Relaxed structures from a DFT study of SiH4 adsorbed on Ni/Si-terminated NiSi(111) precovered with 0.6 iPr-dad per nm²

They can include metastable forms and reference structures, such as a clean host or a free molecule. Learned potentials proposed many of the starting structures, and made any amorphous part.

A slab (C8H20N2Ni56Si65), relaxed in rev-vdW-DF2 with the first 68 atoms held:
151
Lattice="12.7812 0 0 -2.3901 12.0786 0 0 0 30" pbc="T T F"
Si 12.391 1.375 6
Si 5.402 4.395 6
Si 11.195 7.415 6
Si 4.207 10.434 6
Ni 7.761 0.351 6.214
Ni 0.773 3.371 6.214
Ni 6.566 6.391 6.214
Ni -0.422 9.41 6.214
Si 2.795 2.331 6.349
Si 8.588 5.351 6.349
Si 1.6 8.37 6.349
Si 7.393 11.39 6.349
Si 8.068 2.721 6.425
Si 1.08 5.741 6.425
Si 6.873 8.76 6.425
Si -0.115 11.78 6.425
Ni 10.09 1.681 6.56
Ni 3.102 4.701 6.56
Ni 8.895 7.721 6.56
Ni 1.907 10.74 6.56
Si 5.46 0.657 6.774
Si 11.253 3.677 6.774
Si 4.265 6.697 6.774
Si 10.058 9.716 6.774
Ni 4.741 2.824 7.511
Ni 10.534 5.844 7.511
Ni 3.546 8.863 7.511
Ni 9.339 11.883 7.511
Ni 1.213 1.257 7.78
Ni 7.007 4.277 7.78
Ni 0.018 7.296 7.78
Ni 5.811 10.316 7.78
Si 7.483 0.404 8.517
Si 0.494 3.424 8.517
Si 6.288 6.443 8.517
Si -0.701 9.463 8.517
Ni 8.646 2.4 8.731
Ni 1.658 5.42 8.731
Ni 7.451 8.439 8.731
Ni 0.463 11.459 8.731
Si 10.668 1.36 8.866
Si 3.16 1.75 8.942
Si 3.68 4.379 8.866
Si 8.953 4.77 8.942
Si 9.473 7.399 8.866
Si 1.965 7.789 8.942
Si 2.485 10.419 8.866
Si 7.758 10.809 8.942
Ni 5.182 0.71 9.077
Ni 10.975 3.73 9.077
Ni 3.987 6.749 9.077
Ni 9.78 9.769 9.077
Si 6.345 2.706 9.291
Si -0.643 5.725 9.291
Si 5.15 8.745 9.291
Si -1.838 11.765 9.291
Ni -0.167 1.853 10.028
Ni 5.627 4.873 10.028
Ni -1.362 7.892 10.028
Ni 4.432 10.912 10.028
Ni 9.087 0.286 10.296
Ni 2.099 3.305 10.296
Ni 7.892 6.325 10.296
Ni 0.903 9.345 10.296
Si 8.368 2.453 11.033
Si 1.38 5.472 11.033
Si 7.173 8.492 11.033
Si 0.185 11.512 11.033
Ni 3.729 1.42 11.235
Ni 2.545 7.458 11.216
Ni 8.323 10.479 11.231
Ni 9.524 4.469 11.258
Si 5.736 0.348 11.416
Si 11.533 3.386 11.413
Si 4.033 3.787 11.444
Si 4.548 6.413 11.411
Si 10.344 9.43 11.409
Si 11.016 0.771 11.492
Si 9.836 6.831 11.454
Si 2.845 9.806 11.491
Ni 6.059 2.726 11.578
Ni -0.93 5.769 11.58
Ni 4.875 8.77 11.576
Ni -2.132 11.799 11.569
Si 7.245 4.72 11.734
Si 1.436 1.722 11.794
Si 0.264 7.762 11.788
Si 6.038 10.796 11.779
Ni 7.675 0.888 12.535
Ni 0.69 3.902 12.533
Ni -0.491 9.945 12.539
Ni 6.427 6.943 12.676
Ni 2.953 5.307 12.847
Ni 8.736 8.374 12.847
Ni 9.945 2.339 12.857
Ni 1.754 11.35 12.851
Si 3.384 1.312 13.633
Si 2.249 7.382 13.613
Si 7.984 10.436 13.629
Ni 11.501 0.459 13.721
Ni 4.497 3.408 13.659
Si 9.244 4.387 13.673
Ni 10.299 6.484 13.673
Ni 3.376 9.486 13.725
Ni 6.892 4.486 13.894
Si -0.529 5.37 13.947
Si -1.736 11.4 13.936
Ni 1.043 1.597 13.989
Si 6.374 2.246 13.981
Si 11.9 2.843 14.027
Si 4.929 5.668 13.978
Ni -0.141 7.642 13.97
Si 5.455 8.561 14.023
Si 10.705 8.874 13.968
Ni 5.66 10.778 13.97
Si 3.682 11.872 14.029
Si 9.291 0.573 14.25
Si 2.291 3.505 14.227
Si 8.076 6.527 14.204
Si 1.129 9.531 14.239
N 4.975 6.31 15.606
C 5.493 7.636 15.852
N 7.899 7.126 15.971
H 9.971 7.089 16.023
H 3.991 4.641 16.294
C 6.83 7.748 16.414
H 4.795 8.254 16.44
H 2.392 6.556 16.476
C 4.336 5.598 16.731
C 9.162 7.166 16.772
H 9.228 9.341 16.91
H 9.105 5.005 17.04
H 6.968 8.456 17.241
C 3.108 6.326 17.28
H 6.192 4.69 17.413
C 9.222 5.915 17.648
C 9.369 8.457 17.551
C 5.348 5.264 17.826
H 3.378 7.268 17.784
H 10.404 8.473 17.92
H 2.598 5.691 18.02
H 10.198 5.866 18.153
H 5.746 6.182 18.291
H 8.43 5.931 18.413
H 8.708 8.538 18.427
H 4.871 4.669 18.619
H 5.058 8.246 20.204
H 6.697 6.769 21.214
H 4.336 6.183 21.271
Si 5.312 7.306 21.334
H 5.164 8.031 22.626
